Relaxed structures: Im-3m W(110) on P6/mmm NbAu2(10-11)

3 cells of W(110) on 1 of NbAu2(10-11), with [1-10] along [1-210]; the film is strained by +4.1% and +2.7% in the plane and −2.4% along its normal. The learned potential PET-MAD placed the film on the substrate, for up to three pairs of terminations. DFT then relaxed up to 6 Å on each side of the interface, with the rest of the substrate held and the rest of the film rigid, and the same atoms of each slab alone.

The interface (12 Au, 6 Nb and 18 W atoms), relaxed in r2SCAN+rVV10:
36
Lattice="4.6504 0 0 2.3252 4.8674 0 0 0 38.4" pbc="T T F"
Au 4.652 4.682 6.818
Au 4.651 1.139 7.352
Nb 2.324 2.896 7.37
Au 4.649 3.182 9.125
Nb 2.324 1.331 9.419
Au 2.324 4.349 9.789
Au 4.65 1.625 11.37
Nb 4.65 4.605 11.719
Au 2.325 2.727 12.096
Au 4.65 0.081 13.604
Nb 4.65 3.092 13.962
Au 2.325 1.202 14.338
Au 2.338 3.321 15.966
Nb 4.662 1.548 16.177
Au 4.661 4.553 16.543
Au 2.373 1.553 18.481
Nb 2.342 4.724 18.492
Au 4.705 2.984 18.7
W 4.538 1.425 20.822
W 2.224 3.147 20.769
W 4.551 4.752 20.834
W 4.55 3.104 22.95
W 2.221 1.493 22.953
W 6.877 4.721 22.981
W 4.551 1.486 25.145
W 2.227 3.103 25.141
W 4.553 4.729 25.139
W 2.228 1.485 27.317
W 4.553 3.107 27.317
W 6.878 4.73 27.317
W 4.553 1.483 29.502
W 2.228 3.106 29.502
W 4.553 4.728 29.502
W 2.225 1.484 31.586
W 4.55 3.106 31.586
W 6.875 4.729 31.586

The slab of P6/mmm NbAu2(10-11) alone (12 Au and 6 Nb atoms), relaxed in r2SCAN+rVV10:
18
Lattice="4.6504 0 0 2.3252 4.8674 0 0 0 25.6" pbc="T T F"
Au 4.652 4.682 6.767
Au 4.651 1.139 7.302
Nb 2.324 2.896 7.32
Au 4.649 3.182 9.074
Nb 2.324 1.331 9.368
Au 2.324 4.349 9.739
Au 4.65 1.625 11.32
Nb 4.65 4.605 11.669
Au 2.325 2.727 12.046
Au 4.65 0.081 13.554
Nb 4.651 3.112 13.874
Au 2.324 1.188 14.303
Au 2.329 3.337 15.875
Nb 4.652 1.483 16.218
Au 4.653 4.487 16.54
Nb 4.641 0.009 18.279
Au 2.311 1.667 18.291
Au 4.63 2.952 18.815

The strained slab of Im-3m W(110) alone (18 W atoms), relaxed in r2SCAN+rVV10:
18
Lattice="4.6504 0 0 2.3252 4.8674 0 0 0 24" pbc="T T F"
W 4.559 1.477 6.645
W 2.234 3.099 6.645
W 4.559 4.722 6.645
W 2.233 1.477 8.721
W 4.558 3.099 8.721
W 6.883 4.722 8.721
W 4.558 1.477 10.921
W 2.233 3.099 10.921
W 4.558 4.722 10.921
W 2.233 1.477 13.091
W 4.558 3.1 13.091
W 6.883 4.722 13.091
W 4.558 1.475 15.275
W 2.233 3.098 15.275
W 4.558 4.72 15.275
W 2.23 1.476 17.359
W 4.555 3.098 17.359
W 6.881 4.721 17.359
